Relaxed structures from a DFT study of these cases:
- a 2-atom Al cluster on α-cristobalite SiO2(101) with 4.9 single silanols per nm²
- a single Al adatom on α-cristobalite SiO2(101) with 4.9 single silanols per nm²
- a 3-atom Al cluster on α-cristobalite SiO2(101) with 4.9 single silanols per nm²
- a 4-atom Al cluster on α-cristobalite SiO2(101) with 4.9 single silanols per nm²
- a 5-atom Al cluster on α-cristobalite SiO2(101) with 4.9 single silanols per nm²
- a 6-atom Al cluster on α-cristobalite SiO2(101) with 4.9 single silanols per nm²

They can include metastable forms and reference structures, such as a clean host or a free molecule. Learned potentials proposed many of the starting structures, and made any amorphous part.

A slab (Al2H16O64Si32, net moment 2 μB), relaxed in r2SCAN+rVV10 with the first 40 atoms held:
114
Lattice="12.8567 0 0 -2.0524 12.6918 0 0 0 26.8" pbc="T T F"
H 7.08 2.814 2
H 3.353 5.987 2
H -0.375 9.16 2
H 8.755 12.333 2
H 1.73 0.184 2.474
H 10.859 3.357 2.474
H 7.132 6.53 2.474
H 3.405 9.703 2.474
O 5.86 1.102 3.332
O 2.133 4.275 3.332
O 11.262 7.448 3.332
O 7.535 10.621 3.332
Si 6.589 2.542 3.355
Si 2.862 5.715 3.355
Si -0.866 8.888 3.355
Si 8.264 12.061 3.355
Si 2.254 0.294 3.843
O 9.267 0.518 3.774
Si 11.383 3.467 3.843
O 5.539 3.691 3.774
Si 7.656 6.64 3.843
O 1.812 6.864 3.774
Si 3.929 9.813 3.843
O 10.941 10.037 3.774
O 0 2.816 3.898
O 9.129 5.989 3.898
O 5.402 9.162 3.898
O 1.675 12.335 3.898
Si 5.232 0.017 4.345
O 2.383 1.84 4.29
Si 1.505 3.19 4.345
O 11.512 5.013 4.29
Si 10.634 6.363 4.345
O 7.785 8.186 4.29
Si 6.907 9.536 4.345
O 4.058 11.359 4.29
O 7.806 2.578 4.414
O 4.078 5.75 4.414
O 0.351 8.923 4.414
O 9.48 12.096 4.414
Si 5.372 4.89 4.849
Si 9.104 1.72 4.855
O 10.409 2.674 4.865
O 6.679 5.841 4.866
Si 1.653 8.065 4.851
O 2.953 9.022 4.866
Si 10.781 11.24 4.857
O -0.773 12.194 4.864
O 5.255 0.66 5.824
O 1.557 3.837 5.818
O 10.648 6.979 5.841
O 6.929 10.165 5.831
O 5.114 4.299 6.326
O 1.471 7.484 6.35
O 8.913 1.158 6.358
O 10.599 10.696 6.369
O 0.101 2.139 7.196
Si 0.888 3.553 7.247
O 1.78 11.662 7.237
Si 4.599 0.396 7.269
O 9.174 5.337 7.264
Si 9.985 6.735 7.294
O 5.514 8.481 7.262
Si 6.281 9.908 7.285
O 3.564 1.586 7.62
O -0.151 4.748 7.578
O 5.257 11.109 7.631
O 9.015 7.966 7.66
Si 5.653 4.47 7.842
Si 9.391 1.358 7.894
Si 1.976 7.687 7.877
Si 11.086 10.891 7.905
O 7.114 3.804 7.957
O 10.874 0.758 8.112
O 3.441 7.066 8.114
O -0.298 10.277 8.128
O 5.812 6.029 8.227
O 9.501 2.917 8.307
O 2.072 9.245 8.269
O -1.661 12.454 8.32
O 5.764 0.421 8.39
Si 12.414 1.14 8.36
O 2.026 3.582 8.392
Si 8.611 4.269 8.355
O 11.172 6.714 8.409
Si 4.997 7.415 8.377
O 7.445 9.936 8.407
Si 1.253 10.632 8.381
Si -0.336 5.893 8.694
O 8.362 0.545 8.838
Si 3.346 2.717 8.762
O 4.623 3.705 8.83
O 0.919 6.886 8.818
Si 8.775 9.101 8.798
Si 5.029 12.251 8.761
O 10.044 10.103 8.853
O -0.244 1.925 9.789
O 8.687 5.009 9.788
O 1.477 11.311 9.842
O 5.212 8.049 9.857
H -0.388 4.114 10.079
O -0.533 5.075 10.139
H 0.612 1.797 10.221
O 2.979 2.027 10.187
H 6.099 7.969 10.232
O 8.431 8.445 10.238
H 2.37 11.243 10.206
O 4.662 11.574 10.193
H 3.42 1.206 10.424
H 5.179 10.821 10.493
H 8.994 4.528 10.583
H 9.045 7.814 10.637
Al 11.233 5.558 11.842
Al 10.5 3.05 12.488

A slab (Al2H16O64Si32, net moment 2 μB), relaxed in r2SCAN+rVV10 with the first 40 atoms held:
114
Lattice="12.8567 0 0 -2.0524 12.6918 0 0 0 26.8" pbc="T T F"
H 7.08 2.814 2
H 3.353 5.987 2
H -0.375 9.16 2
H 8.755 12.333 2
H 1.73 0.184 2.474
H 10.859 3.357 2.474
H 7.132 6.53 2.474
H 3.405 9.703 2.474
O 5.86 1.102 3.332
O 2.133 4.275 3.332
O 11.262 7.448 3.332
O 7.535 10.621 3.332
Si 6.589 2.542 3.355
Si 2.862 5.715 3.355
Si -0.866 8.888 3.355
Si 8.264 12.061 3.355
Si 2.254 0.294 3.843
O 9.267 0.518 3.774
Si 11.383 3.467 3.843
O 5.539 3.691 3.774
Si 7.656 6.64 3.843
O 1.812 6.864 3.774
Si 3.929 9.813 3.843
O 10.941 10.037 3.774
O 0 2.816 3.898
O 9.129 5.989 3.898
O 5.402 9.162 3.898
O 1.675 12.335 3.898
Si 5.232 0.017 4.345
O 2.383 1.84 4.29
Si 1.505 3.19 4.345
O 11.512 5.013 4.29
Si 10.634 6.363 4.345
O 7.785 8.186 4.29
Si 6.907 9.536 4.345
O 4.058 11.359 4.29
O 7.806 2.578 4.414
O 4.078 5.75 4.414
O 0.351 8.923 4.414
O 9.48 12.096 4.414
Si 5.381 4.893 4.849
Si 10.78 11.238 4.85
Si 9.102 1.717 4.854
O 10.408 2.671 4.867
O 6.68 5.853 4.863
Si 1.651 8.064 4.851
O 2.95 9.026 4.867
O -0.772 12.192 4.868
O 5.223 0.663 5.824
O 1.53 3.808 5.837
O 10.656 7.009 5.824
O 6.933 10.193 5.818
O 8.882 1.134 6.345
O 5.212 4.309 6.342
O 1.468 7.48 6.347
O 10.594 10.647 6.343
O 5.449 8.553 7.221
Si 4.59 0.487 7.292
O 0.054 2.204 7.307
Si 0.882 3.597 7.3
O 9.256 5.326 7.261
Si 10.006 6.759 7.278
Si 6.254 9.956 7.257
O 1.748 11.754 7.339
O 3.584 1.69 7.646
O -0.115 4.832 7.611
O 8.973 7.954 7.622
O 5.245 11.169 7.595
Si 9.405 1.323 7.868
Si 5.716 4.56 7.862
Si 1.969 7.689 7.873
Si 11.056 10.866 7.877
O 10.871 0.673 8.037
O 7.175 3.921 8.11
O 3.437 7.081 8.12
O -0.321 10.242 8.128
O 9.549 2.886 8.245
O 5.859 6.137 8.186
O 2.09 9.274 8.21
O -1.652 12.431 8.241
Si 1.222 10.613 8.338
O 5.781 0.495 8.38
Si 12.392 1.103 8.377
O 2.033 3.616 8.434
Si 8.725 4.269 8.381
O 11.176 6.806 8.397
Si 4.984 7.48 8.352
O 7.412 9.95 8.387
Si 5.02 12.29 8.746
Si 3.4 2.823 8.812
O 4.646 3.849 8.828
Si -0.357 5.949 8.76
O 0.914 6.952 8.847
Si 8.734 9.094 8.752
O 10.011 10.086 8.826
O 8.374 0.55 8.853
O -0.273 1.764 9.846
O 5.2 8.139 9.824
O 8.938 4.918 9.856
O 1.397 11.192 9.907
O 4.585 11.573 10.144
H 9.83 4.857 10.222
O -0.707 5.249 10.185
H 6.091 8.072 10.192
O 8.371 8.419 10.185
H 2.306 11.428 10.175
O 3.357 2.189 10.288
H 5.031 10.76 10.403
H -0.187 4.488 10.463
H 8.898 7.676 10.494
H 0.015 1.189 10.574
H 2.65 1.589 10.58
Al -0.073 11.496 11.317
Al 1.783 0.647 13.103

A slab (Al2H16O64Si32, net moment 2 μB), relaxed in r2SCAN+rVV10 with the first 40 atoms held:
114
Lattice="12.8567 0 0 -2.0524 12.6918 0 0 0 26.8" pbc="T T F"
H 7.08 2.814 2
H 3.353 5.987 2
H -0.375 9.16 2
H 8.755 12.333 2
H 1.73 0.184 2.474
H 10.859 3.357 2.474
H 7.132 6.53 2.474
H 3.405 9.703 2.474
O 5.86 1.102 3.332
O 2.133 4.275 3.332
O 11.262 7.448 3.332
O 7.535 10.621 3.332
Si 6.589 2.542 3.355
Si 2.862 5.715 3.355
Si -0.866 8.888 3.355
Si 8.264 12.061 3.355
Si 2.254 0.294 3.843
O 9.267 0.518 3.774
Si 11.383 3.467 3.843
O 5.539 3.691 3.774
Si 7.656 6.64 3.843
O 1.812 6.864 3.774
Si 3.929 9.813 3.843
O 10.941 10.037 3.774
O 0 2.816 3.898
O 9.129 5.989 3.898
O 5.402 9.162 3.898
O 1.675 12.335 3.898
Si 5.232 0.017 4.345
O 2.383 1.84 4.29
Si 1.505 3.19 4.345
O 11.512 5.013 4.29
Si 10.634 6.363 4.345
O 7.785 8.186 4.29
Si 6.907 9.536 4.345
O 4.058 11.359 4.29
O 7.806 2.578 4.414
O 4.078 5.75 4.414
O 0.351 8.923 4.414
O 9.48 12.096 4.414
Si 1.644 8.062 4.848
Si 10.783 11.239 4.849
Si 9.106 1.721 4.857
O 10.409 2.675 4.864
Si 5.377 4.892 4.856
O 6.68 5.849 4.865
O 2.954 9.012 4.868
O -0.774 12.195 4.866
O 5.266 0.655 5.827
O 1.537 3.835 5.822
O 10.673 7.017 5.819
O 6.908 10.144 5.844
O 1.373 7.47 6.322
O 10.606 10.656 6.348
O 8.93 1.165 6.366
O 5.194 4.325 6.358
O 0.136 2.13 7.232
O 9.264 5.294 7.201
Si 4.637 0.383 7.286
Si 0.896 3.559 7.272
Si 10.039 6.711 7.261
Si 6.29 9.912 7.317
O 1.846 11.634 7.258
O 5.53 8.492 7.373
O 3.593 1.563 7.641
O -0.143 4.739 7.636
O 8.991 7.889 7.639
O 5.305 11.126 7.698
Si 1.951 7.624 7.825
Si 9.441 1.356 7.895
Si 5.69 4.512 7.891
O 3.412 6.95 7.881
Si -1.703 10.856 7.861
O 10.915 0.735 8.099
O 7.175 3.909 8.09
O -0.238 10.231 8.068
O 2.124 9.179 8.221
O 9.557 2.917 8.307
O 5.798 6.066 8.317
O -1.613 12.411 8.264
O 5.807 0.429 8.399
Si 12.461 1.098 8.37
O 2.066 3.583 8.387
Si 8.713 4.29 8.357
O 11.195 6.751 8.385
Si 4.879 7.399 8.39
O 7.517 9.936 8.39
Si 1.314 10.567 8.363
Si 8.843 9.087 8.696
Si 3.379 2.715 8.763
O 4.667 3.689 8.836
Si -0.349 5.882 8.767
O 0.938 6.856 8.83
O 10.12 10.045 8.819
Si 5.074 12.282 8.818
O 8.41 0.573 8.859
O -0.188 1.773 9.835
O 8.902 5.056 9.791
O 1.506 11.199 9.847
O 4.706 7.979 9.879
H 0.702 1.704 10.208
O 3.008 2.049 10.201
H 9.77 4.955 10.206
O -0.723 5.209 10.199
H 8.625 7.402 10.22
O 8.606 8.375 10.2
H 2.376 11.095 10.252
O 4.715 11.661 10.268
H 3.524 1.296 10.502
H -0.271 4.399 10.453
H 5.427 8.298 10.455
H 5.372 11.137 10.756
Al 7.706 9.366 11.745
Al 5.71 8.699 13.207

A slab (Al2H16O64Si32, net moment 2 μB), relaxed in r2SCAN+rVV10 with the first 40 atoms held:
114
Lattice="12.8567 0 0 -2.0524 12.6918 0 0 0 26.8" pbc="T T F"
H 7.08 2.814 2
H 3.353 5.987 2
H -0.375 9.16 2
H 8.755 12.333 2
H 1.73 0.184 2.474
H 10.859 3.357 2.474
H 7.132 6.53 2.474
H 3.405 9.703 2.474
O 5.86 1.102 3.332
O 2.133 4.275 3.332
O 11.262 7.448 3.332
O 7.535 10.621 3.332
Si 6.589 2.542 3.355
Si 2.862 5.715 3.355
Si -0.866 8.888 3.355
Si 8.264 12.061 3.355
Si 2.254 0.294 3.843
O 9.267 0.518 3.774
Si 11.383 3.467 3.843
O 5.539 3.691 3.774
Si 7.656 6.64 3.843
O 1.812 6.864 3.774
Si 3.929 9.813 3.843
O 10.941 10.037 3.774
O 0 2.816 3.898
O 9.129 5.989 3.898
O 5.402 9.162 3.898
O 1.675 12.335 3.898
Si 5.232 0.017 4.345
O 2.383 1.84 4.29
Si 1.505 3.19 4.345
O 11.512 5.013 4.29
Si 10.634 6.363 4.345
O 7.785 8.186 4.29
Si 6.907 9.536 4.345
O 4.058 11.359 4.29
O 7.806 2.578 4.414
O 4.078 5.75 4.414
O 0.351 8.923 4.414
O 9.48 12.096 4.414
Si 1.647 8.067 4.85
Si 9.101 1.718 4.852
O 10.408 2.668 4.865
Si 5.379 4.894 4.852
O 6.681 5.847 4.865
O 2.955 9.016 4.864
Si 10.78 11.239 4.85
O -0.775 12.196 4.863
O 5.282 0.668 5.819
O 1.519 3.809 5.836
O 10.656 6.993 5.83
O 6.95 10.148 5.836
O 8.873 1.136 6.341
O 1.416 7.515 6.346
O 10.6 10.664 6.346
O 5.189 4.33 6.358
O 1.84 11.611 7.183
Si 4.649 0.345 7.258
O 0.076 2.16 7.285
Si 0.878 3.563 7.295
O 9.275 5.287 7.258
Si 10.027 6.722 7.29
O 5.552 8.467 7.295
Si 6.336 9.884 7.301
O 3.587 1.509 7.634
O 5.303 11.08 7.636
O -0.095 4.78 7.678
O 8.994 7.907 7.657
Si 9.4 1.3 7.862
Si 5.708 4.509 7.881
Si 1.961 7.679 7.86
Si -1.75 10.857 7.871
O 10.866 0.641 8.005
O 3.426 7.014 7.965
O 7.177 3.891 8.079
O -0.264 10.256 8.067
O 9.544 2.856 8.269
O 5.779 6.051 8.343
O 2.112 9.233 8.294
Si 1.278 10.613 8.339
O -1.643 12.419 8.278
O 5.799 0.377 8.387
Si 12.382 1.077 8.354
O 2.084 3.53 8.382
Si 8.725 4.244 8.377
O 11.199 6.744 8.4
Si 4.934 7.433 8.372
O 7.5 9.902 8.417
Si 3.409 2.691 8.706
O 8.38 0.52 8.847
O 4.674 3.673 8.823
Si -0.331 5.923 8.809
O 0.945 6.914 8.849
Si 8.83 9.051 8.802
O 10.086 10.068 8.831
Si 5.064 12.206 8.772
O 12.548 1.799 9.798
O 5.036 8.173 9.816
O 1.461 11.383 9.773
O 8.87 4.907 9.851
H 3.175 0.974 10.169
O 3.197 1.947 10.19
H 9.754 4.948 10.235
H 2.337 11.305 10.178
O 4.707 11.502 10.193
O -0.658 5.283 10.259
O 8.719 8.408 10.277
H 8.331 7.533 10.366
H 5.089 10.633 10.362
H 12.387 1.313 10.609
H 4.688 7.654 10.565
H 0.043 4.789 10.709
Al 3.524 5.298 11.468
Al 2.53 2.886 11.896

A slab (Al2H16O64Si32, net moment 2 μB), relaxed in r2SCAN+rVV10 with the first 40 atoms held:
114
Lattice="12.8567 0 0 -2.0524 12.6918 0 0 0 26.8" pbc="T T F"
H 7.08 2.814 2
H 3.353 5.987 2
H -0.375 9.16 2
H 8.755 12.333 2
H 1.73 0.184 2.474
H 10.859 3.357 2.474
H 7.132 6.53 2.474
H 3.405 9.703 2.474
O 5.86 1.102 3.332
O 2.133 4.275 3.332
O 11.262 7.448 3.332
O 7.535 10.621 3.332
Si 6.589 2.542 3.355
Si 2.862 5.715 3.355
Si -0.866 8.888 3.355
Si 8.264 12.061 3.355
Si 2.254 0.294 3.843
O 9.267 0.518 3.774
Si 11.383 3.467 3.843
O 5.539 3.691 3.774
Si 7.656 6.64 3.843
O 1.812 6.864 3.774
Si 3.929 9.813 3.843
O 10.941 10.037 3.774
O 0 2.816 3.898
O 9.129 5.989 3.898
O 5.402 9.162 3.898
O 1.675 12.335 3.898
Si 5.232 0.017 4.345
O 2.383 1.84 4.29
Si 1.505 3.19 4.345
O 11.512 5.013 4.29
Si 10.634 6.363 4.345
O 7.785 8.186 4.29
Si 6.907 9.536 4.345
O 4.058 11.359 4.29
O 7.806 2.578 4.414
O 4.078 5.75 4.414
O 0.351 8.923 4.414
O 9.48 12.096 4.414
Si 5.382 4.894 4.848
Si 1.651 8.063 4.85
Si 9.101 1.717 4.854
O 10.408 2.669 4.865
O 6.679 5.854 4.861
O 2.949 9.026 4.865
Si 10.78 11.238 4.852
O -0.772 12.191 4.866
O 5.214 0.666 5.823
O 1.534 3.803 5.838
O 10.655 7.006 5.824
O 6.935 10.193 5.816
O 8.867 1.139 6.345
O 5.219 4.314 6.341
O 1.468 7.477 6.345
O 10.604 10.654 6.35
O 5.446 8.549 7.208
Si 4.583 0.485 7.291
O 0.044 2.193 7.286
Si 0.875 3.584 7.295
O 9.253 5.317 7.256
Si 10.004 6.751 7.276
Si 6.253 9.95 7.251
O 1.745 11.748 7.327
O -0.121 4.821 7.6
O 8.97 7.945 7.618
O 5.24 11.161 7.585
O 3.576 1.68 7.662
Si 9.388 1.319 7.869
Si 5.708 4.566 7.865
Si 1.96 7.68 7.873
Si 11.048 10.872 7.89
O 10.855 0.673 8.021
O 7.167 3.931 8.127
O 3.433 7.086 8.123
O 5.851 6.142 8.192
O 2.075 9.266 8.21
O -0.325 10.263 8.158
O 9.528 2.879 8.258
Si 4.98 7.487 8.348
Si 1.225 10.614 8.336
O -1.674 12.436 8.26
O 5.777 0.489 8.373
Si 12.371 1.111 8.371
O 2.016 3.597 8.439
Si 8.72 4.272 8.386
O 11.175 6.797 8.393
O 7.41 9.945 8.38
Si 8.727 9.082 8.748
Si 5.009 12.277 8.738
Si 3.391 2.82 8.822
O 4.627 3.857 8.815
Si -0.363 5.931 8.754
O 0.907 6.935 8.842
O 10.003 10.076 8.826
O 8.363 0.535 8.853
O 12.533 1.799 9.829
O 5.199 8.166 9.812
O 8.949 4.935 9.853
O 1.454 11.197 9.902
H 2.384 11.39 10.145
O 4.558 11.54 10.124
H 9.847 4.88 10.206
O -0.715 5.218 10.172
H 6.095 8.11 10.171
O 8.357 8.397 10.176
O 3.374 2.212 10.306
H -0.246 4.41 10.406
H 8.83 7.603 10.443
H 4.978 10.703 10.352
H 0.002 1.249 10.565
H 2.694 1.6 10.642
Al 0.044 11.572 11.304
Al 1.409 0.643 13.008

A slab (Al2H16O64Si32, net moment 2 μB), relaxed in r2SCAN+rVV10 with the first 40 atoms held:
114
Lattice="12.8567 0 0 -2.0524 12.6918 0 0 0 26.8" pbc="T T F"
H 7.08 2.814 2
H 3.353 5.987 2
H -0.375 9.16 2
H 8.755 12.333 2
H 1.73 0.184 2.474
H 10.859 3.357 2.474
H 7.132 6.53 2.474
H 3.405 9.703 2.474
O 5.86 1.102 3.332
O 2.133 4.275 3.332
O 11.262 7.448 3.332
O 7.535 10.621 3.332
Si 6.589 2.542 3.355
Si 2.862 5.715 3.355
Si -0.866 8.888 3.355
Si 8.264 12.061 3.355
Si 2.254 0.294 3.843
O 9.267 0.518 3.774
Si 11.383 3.467 3.843
O 5.539 3.691 3.774
Si 7.656 6.64 3.843
O 1.812 6.864 3.774
Si 3.929 9.813 3.843
O 10.941 10.037 3.774
O 0 2.816 3.898
O 9.129 5.989 3.898
O 5.402 9.162 3.898
O 1.675 12.335 3.898
Si 5.232 0.017 4.345
O 2.383 1.84 4.29
Si 1.505 3.19 4.345
O 11.512 5.013 4.29
Si 10.634 6.363 4.345
O 7.785 8.186 4.29
Si 6.907 9.536 4.345
O 4.058 11.359 4.29
O 7.806 2.578 4.414
O 4.078 5.75 4.414
O 0.351 8.923 4.414
O 9.48 12.096 4.414
Si 1.643 8.063 4.847
Si 10.783 11.24 4.848
Si 9.106 1.721 4.856
O 10.408 2.675 4.861
Si 5.377 4.893 4.856
O 6.68 5.848 4.862
O 2.953 9.012 4.865
O -0.774 12.195 4.864
O 5.265 0.653 5.826
O 1.536 3.833 5.822
O 10.673 7.014 5.818
O 6.904 10.14 5.845
O 1.371 7.473 6.32
O 10.609 10.659 6.348
O 8.932 1.169 6.366
O 5.196 4.33 6.359
O 0.132 2.129 7.23
O 9.262 5.294 7.2
Si 4.635 0.38 7.284
Si 0.894 3.557 7.27
Si 10.038 6.71 7.258
Si 6.286 9.909 7.317
O 1.844 11.633 7.255
O 5.527 8.489 7.372
O 3.591 1.561 7.637
O -0.145 4.737 7.631
O 8.99 7.889 7.633
O 5.303 11.123 7.697
Si 1.945 7.624 7.824
Si 9.436 1.358 7.897
Si 5.685 4.513 7.894
O 3.408 6.954 7.875
Si -1.707 10.858 7.862
O 10.911 0.741 8.106
O 7.171 3.916 8.096
O -0.241 10.238 8.076
O 2.115 9.178 8.222
O 9.548 2.918 8.311
O 5.788 6.066 8.325
O -1.622 12.412 8.268
O 5.805 0.426 8.396
Si 12.457 1.102 8.372
O 2.064 3.58 8.384
Si 8.71 4.294 8.36
O 11.194 6.75 8.382
Si 4.872 7.401 8.391
O 7.514 9.932 8.388
Si 1.313 10.57 8.366
Si 8.841 9.084 8.691
Si 3.374 2.711 8.76
O 4.661 3.685 8.833
Si -0.352 5.878 8.763
O 0.934 6.853 8.826
O 10.116 10.042 8.816
Si 5.07 12.279 8.817
O 8.405 0.571 8.857
O -0.185 1.781 9.834
O 8.905 5.064 9.791
O 1.511 11.204 9.847
O 4.69 7.988 9.874
H 0.708 1.719 10.197
O 3.002 2.041 10.195
H 9.778 4.971 10.195
O -0.728 5.202 10.193
H 8.633 7.39 10.207
O 8.605 8.363 10.192
H 2.388 11.11 10.241
O 4.707 11.658 10.265
H -0.295 4.378 10.433
H 3.505 1.275 10.486
H 5.406 8.274 10.474
H 5.354 11.118 10.749
Al 7.695 9.327 11.733
Al 5.696 8.747 13.214

A slab (Al2H16O64Si32, net moment 2 μB), relaxed in PBEsol with the first 40 atoms held:
114
Lattice="12.8567 0 0 -2.0524 12.6918 0 0 0 26.8" pbc="T T F"
H 7.08 2.814 2
H 3.353 5.987 2
H -0.375 9.16 2
H 8.755 12.333 2
H 1.73 0.184 2.474
H 10.859 3.357 2.474
H 7.132 6.53 2.474
H 3.405 9.703 2.474
O 5.86 1.102 3.332
O 2.133 4.275 3.332
O 11.262 7.448 3.332
O 7.535 10.621 3.332
Si 6.589 2.542 3.355
Si 2.862 5.715 3.355
Si -0.866 8.888 3.355
Si 8.264 12.061 3.355
Si 2.254 0.294 3.843
O 9.267 0.518 3.774
Si 11.383 3.467 3.843
O 5.539 3.691 3.774
Si 7.656 6.64 3.843
O 1.812 6.864 3.774
Si 3.929 9.813 3.843
O 10.941 10.037 3.774
O 0 2.816 3.898
O 9.129 5.989 3.898
O 5.402 9.162 3.898
O 1.675 12.335 3.898
Si 5.232 0.017 4.345
O 2.383 1.84 4.29
Si 1.505 3.19 4.345
O 11.512 5.013 4.29
Si 10.634 6.363 4.345
O 7.785 8.186 4.29
Si 6.907 9.536 4.345
O 4.058 11.359 4.29
O 7.806 2.578 4.414
O 4.078 5.75 4.414
O 0.351 8.923 4.414
O 9.48 12.096 4.414
Si 9.103 1.716 4.867
O 10.415 2.668 4.882
Si 5.381 4.893 4.868
O 6.688 5.848 4.882
Si 1.649 8.067 4.863
O 2.963 9.015 4.881
Si 10.784 11.238 4.864
O -0.768 12.199 4.88
O 5.295 0.67 5.825
O 10.657 6.988 5.841
O 1.516 3.798 5.852
O 6.955 10.134 5.851
O 8.863 1.144 6.368
O 5.196 4.348 6.392
O 1.402 7.536 6.375
O 10.61 10.678 6.375
O 1.831 11.612 7.187
Si 4.649 0.35 7.265
O 0.04 2.164 7.317
Si 0.87 3.557 7.318
O 9.268 5.275 7.28
Si 10.022 6.717 7.305
O 5.537 8.464 7.335
Si 6.338 9.877 7.324
O 3.587 1.528 7.621
O 5.297 11.083 7.635
O -0.093 4.794 7.694
O 8.98 7.908 7.663
Si 9.377 1.298 7.905
Si 5.695 4.527 7.932
Si 1.942 7.701 7.9
Si -1.758 10.874 7.916
O 3.404 7.016 8.002
O 10.843 0.627 8.055
O -0.267 10.282 8.145
O 7.167 3.91 8.162
O 9.528 2.852 8.334
O -1.655 12.436 8.346
O 5.793 0.392 8.409
Si 12.354 1.092 8.412
O 2.07 3.519 8.421
Si 8.727 4.259 8.437
O 5.76 6.066 8.426
O 11.188 6.758 8.429
Si 4.906 7.451 8.435
O 2.109 9.254 8.357
Si 1.283 10.647 8.388
O 7.495 9.906 8.456
Si 3.4 2.674 8.74
Si -0.342 5.925 8.843
Si 8.825 9.037 8.834
Si 5.044 12.188 8.796
O 8.361 0.509 8.901
O 4.658 3.682 8.879
O 0.927 6.937 8.902
O 10.079 10.067 8.871
O 1.511 11.458 9.807
O 12.514 1.832 9.855
O 8.918 4.942 9.906
O 4.984 8.212 9.882
H 3.215 0.896 10.161
O 3.202 1.883 10.205
H 9.836 4.978 10.246
H 2.428 11.392 10.155
O 4.642 11.446 10.198
O -0.697 5.277 10.292
O 8.717 8.375 10.307
H 4.948 10.521 10.296
H 8.421 7.451 10.363
H 4.65 7.643 10.624
H 12.407 1.331 10.679
H -0.013 4.714 10.716
Al 3.613 5.232 11.368
Al 2.47 2.874 11.881

A slab (Al2H16O64Si32, net moment 2 μB), relaxed in rev-vdW-DF2 with the first 40 atoms held:
114
Lattice="12.8567 0 0 -2.0524 12.6918 0 0 0 26.8" pbc="T T F"
H 7.08 2.814 2
H 3.353 5.987 2
H -0.375 9.16 2
H 8.755 12.333 2
H 1.73 0.184 2.474
H 10.859 3.357 2.474
H 7.132 6.53 2.474
H 3.405 9.703 2.474
O 5.86 1.102 3.332
O 2.133 4.275 3.332
O 11.262 7.448 3.332
O 7.535 10.621 3.332
Si 6.589 2.542 3.355
Si 2.862 5.715 3.355
Si -0.866 8.888 3.355
Si 8.264 12.061 3.355
Si 2.254 0.294 3.843
O 9.267 0.518 3.774
Si 11.383 3.467 3.843
O 5.539 3.691 3.774
Si 7.656 6.64 3.843
O 1.812 6.864 3.774
Si 3.929 9.813 3.843
O 10.941 10.037 3.774
O 0 2.816 3.898
O 9.129 5.989 3.898
O 5.402 9.162 3.898
O 1.675 12.335 3.898
Si 5.232 0.017 4.345
O 2.383 1.84 4.29
Si 1.505 3.19 4.345
O 11.512 5.013 4.29
Si 10.634 6.363 4.345
O 7.785 8.186 4.29
Si 6.907 9.536 4.345
O 4.058 11.359 4.29
O 7.806 2.578 4.414
O 4.078 5.75 4.414
O 0.351 8.923 4.414
O 9.48 12.096 4.414
Si 9.102 1.713 4.871
O 10.416 2.669 4.892
Si 5.38 4.89 4.872
O 6.689 5.848 4.893
Si 1.648 8.063 4.869
O 2.963 9.016 4.891
Si 10.781 11.235 4.87
O -0.767 12.197 4.89
O 5.288 0.674 5.829
O 1.52 3.815 5.849
O 10.653 7 5.841
O 6.955 10.157 5.846
O 8.856 1.123 6.366
O 5.181 4.318 6.386
O 1.401 7.502 6.372
O 10.593 10.653 6.375
O 1.844 11.604 7.207
Si 4.647 0.353 7.275
O 0.072 2.149 7.307
Si 0.872 3.565 7.316
O 9.28 5.274 7.289
Si 10.022 6.726 7.311
O 5.554 8.46 7.314
Si 6.333 9.89 7.319
O 3.568 1.522 7.637
O 5.277 11.084 7.648
O -0.122 4.782 7.695
O 8.967 7.907 7.679
Si 9.406 1.277 7.894
Si 5.715 4.494 7.919
Si 1.97 7.661 7.891
Si -1.741 10.841 7.908
O 10.874 0.59 8.015
O 3.437 6.97 7.979
O 7.185 3.849 8.114
O -0.253 10.217 8.101
O 9.578 2.837 8.31
O 2.149 9.22 8.332
O -1.609 12.41 8.325
O 5.795 0.408 8.421
Si 12.385 1.06 8.39
O 2.073 3.551 8.425
Si 8.738 4.225 8.421
O 5.816 6.043 8.388
O 11.198 6.776 8.432
Si 4.943 7.42 8.405
Si 1.293 10.6 8.38
O 7.492 9.927 8.455
Si 3.395 2.685 8.747
Si -0.342 5.923 8.848
Si 8.817 9.048 8.845
Si 5.05 12.202 8.809
O 8.387 0.503 8.904
O 4.67 3.676 8.885
O 0.958 6.9 8.906
O 10.09 10.06 8.885
O 12.519 1.795 9.844
O 1.473 11.375 9.825
O 8.876 4.89 9.909
O 5.024 8.167 9.861
H 3.18 0.942 10.205
O 3.182 1.925 10.23
H 2.367 11.306 10.22
O 4.662 11.479 10.227
H 9.772 4.92 10.295
O -0.695 5.275 10.303
O 8.692 8.397 10.327
H 8.329 7.499 10.404
H 5.027 10.586 10.379
H 4.699 7.616 10.614
H 12.398 1.286 10.66
H 0.003 4.758 10.755
Al 3.626 5.243 11.555
Al 2.445 2.844 11.999
